Relaxed structures: Pm-3m ThRh3(100) on Fm-3m ThP(100)

5 cells of ThRh3(100) on 5 of ThP(100), with [01-2] along [01-3]; the film is strained by +1.1% and +1.1% in the plane and −1.0% along its normal. The learned potential PET-MAD placed the film on the substrate, for up to three pairs of terminations. DFT then relaxed up to 6 Å on each side of the interface, with the rest of the substrate held and the rest of the film rigid, and the same atoms of each slab alone.

The interface (20 P, 45 Rh and 35 Th atoms), relaxed in r2SCAN+rVV10:
100
Lattice="4.1397 8.2794 0 -8.2794 4.1397 0 0 0 34.56" pbc="T T F"
P -8.27 4.136 6.763
P -4.13 4.136 6.763
P 0.01 4.136 6.763
P -4.13 8.276 6.763
P 0.01 8.276 6.763
Th -2.062 2.066 6.968
Th -6.202 6.206 6.968
Th -2.062 6.206 6.968
Th 2.078 6.206 6.968
Th -2.062 10.346 6.968
P -2.067 2.07 9.745
P -6.207 6.209 9.745
P -2.067 6.209 9.745
P 2.072 6.209 9.745
P -2.067 10.349 9.745
Th -8.277 4.141 9.756
Th -4.137 4.141 9.756
Th 0.003 4.141 9.756
Th -4.137 8.28 9.756
Th 0.003 8.28 9.756
Th 2.071 6.206 12.588
P -8.267 4.138 12.667
P -4.138 4.136 12.691
P -0.01 4.135 12.668
Th -6.216 6.207 12.748
Th -2.07 6.228 12.739
P -4.144 8.271 12.689
P 0.007 8.28 12.689
Th -2.067 10.323 12.737
Th -2.06 2.065 12.751
P 2.072 6.202 15.295
P -2.013 2.095 15.647
Th -4.137 4.132 15.626
Th 0.018 4.244 15.618
P -6.262 6.164 15.639
P -2.134 6.301 15.605
P -2.005 10.241 15.601
Th -4.151 12.297 15.616
Th 0.111 8.227 15.705
Th -4.25 8.315 15.708
Rh 2.073 6.188 17.559
Rh -0.907 6.378 17.644
Rh -3.218 10.136 17.645
Rh -1.401 3.552 17.685
Rh -6.867 4.678 17.687
Rh -3.596 6.787 17.744
Rh -6.571 7.419 17.652
Rh 2.439 9.092 17.652
Rh -0.535 9.714 17.757
Rh -4.138 4.109 18.079
Rh 0.483 4.937 19.637
Rh 3.665 7.431 19.636
Th 0.005 2.045 19.745
Th 0.806 7.823 19.681
Rh -2.067 8.254 19.681
Th -4.936 8.683 19.679
Rh -2.928 2.395 19.854
Th -2.39 5.362 19.888
Rh -5.34 5.832 19.85
Th -1.743 11.147 19.893
Rh 2.074 6.184 21.733
Rh -1.195 3.679 21.801
Rh -4.135 4.114 21.799
Rh -7.076 4.55 21.802
Rh -0.791 6.611 21.782
Rh -3.715 7.052 21.779
Rh -6.617 7.459 21.76
Rh 2.486 9.048 21.762
Rh -0.417 9.455 21.78
Rh -3.342 9.894 21.781
Th 0.004 2.044 23.798
Rh -2.893 2.459 23.785
Rh 0.418 4.942 23.785
Th -2.48 5.356 23.798
Rh -5.377 5.77 23.785
Th 0.832 7.84 23.798
Rh -2.065 8.254 23.785
Th -4.964 8.668 23.798
Th -1.652 11.152 23.798
Rh -4.549 11.566 23.785
Rh -1.241 3.697 25.838
Rh -4.132 4.113 25.841
Rh -7.037 4.526 25.838
Rh 2.07 6.181 25.838
Rh -0.82 6.597 25.841
Rh -3.725 7.009 25.838
Rh -6.615 7.425 25.841
Rh 2.492 9.081 25.841
Rh -0.414 9.493 25.838
Rh -3.304 9.909 25.841
Rh -2.89 2.453 27.674
Rh 0.422 4.937 27.674
Rh -5.374 5.765 27.674
Rh -2.062 8.249 27.674
Rh -4.546 11.56 27.674
Th 0.007 2.046 27.846
Th -2.477 5.357 27.846
Th 0.835 7.841 27.846
Th -4.961 8.669 27.846
Th -1.649 11.153 27.846

The strained slab of Pm-3m ThRh3(100) alone (45 Rh and 15 Th atoms), relaxed in r2SCAN+rVV10:
60
Lattice="4.1397 8.2794 0 -8.2794 4.1397 0 0 0 23.04" pbc="T T F"
Rh -1.239 3.693 6.527
Rh -4.134 4.106 6.527
Rh -7.034 4.521 6.527
Rh 2.073 6.177 6.527
Rh -0.822 6.59 6.527
Rh -3.723 7.005 6.527
Rh -6.618 7.418 6.527
Rh 2.489 9.073 6.527
Rh -0.411 9.489 6.527
Rh -3.306 9.901 6.527
Th 0.004 2.038 8.358
Th -2.48 5.35 8.358
Th 0.832 7.834 8.358
Th -4.964 8.662 8.358
Th -1.652 11.146 8.358
Rh -2.894 2.452 8.506
Rh 0.418 4.936 8.506
Rh -5.378 5.764 8.506
Rh -2.066 8.248 8.506
Rh -4.55 11.559 8.506
Rh -1.238 3.694 10.424
Rh -4.136 4.108 10.424
Rh -7.034 4.522 10.424
Rh 2.074 6.178 10.424
Rh -0.824 6.592 10.424
Rh -3.722 7.006 10.424
Rh -6.62 7.42 10.424
Rh 2.488 9.076 10.424
Rh -0.41 9.49 10.424
Rh -3.308 9.904 10.424
Th 0.004 2.039 12.434
Rh -2.893 2.453 12.421
Rh 0.418 4.937 12.421
Th -2.48 5.351 12.434
Rh -5.377 5.765 12.421
Th 0.832 7.834 12.434
Rh -2.065 8.249 12.421
Th -4.964 8.662 12.434
Th -1.652 11.146 12.434
Rh -4.549 11.56 12.421
Rh -1.241 3.692 14.474
Rh -4.131 4.108 14.477
Rh -7.037 4.52 14.474
Rh 2.07 6.176 14.474
Rh -0.82 6.592 14.477
Rh -3.725 7.004 14.474
Rh -6.615 7.42 14.477
Rh 2.492 9.075 14.477
Rh -0.413 9.488 14.474
Rh -3.304 9.903 14.477
Rh -2.89 2.447 16.309
Rh 0.422 4.931 16.309
Rh -5.373 5.759 16.309
Rh -2.062 8.243 16.309
Rh -4.545 11.555 16.309
Th 0.007 2.04 16.482
Th -2.477 5.352 16.482
Th 0.835 7.836 16.482
Th -4.961 8.663 16.482
Th -1.649 11.147 16.482
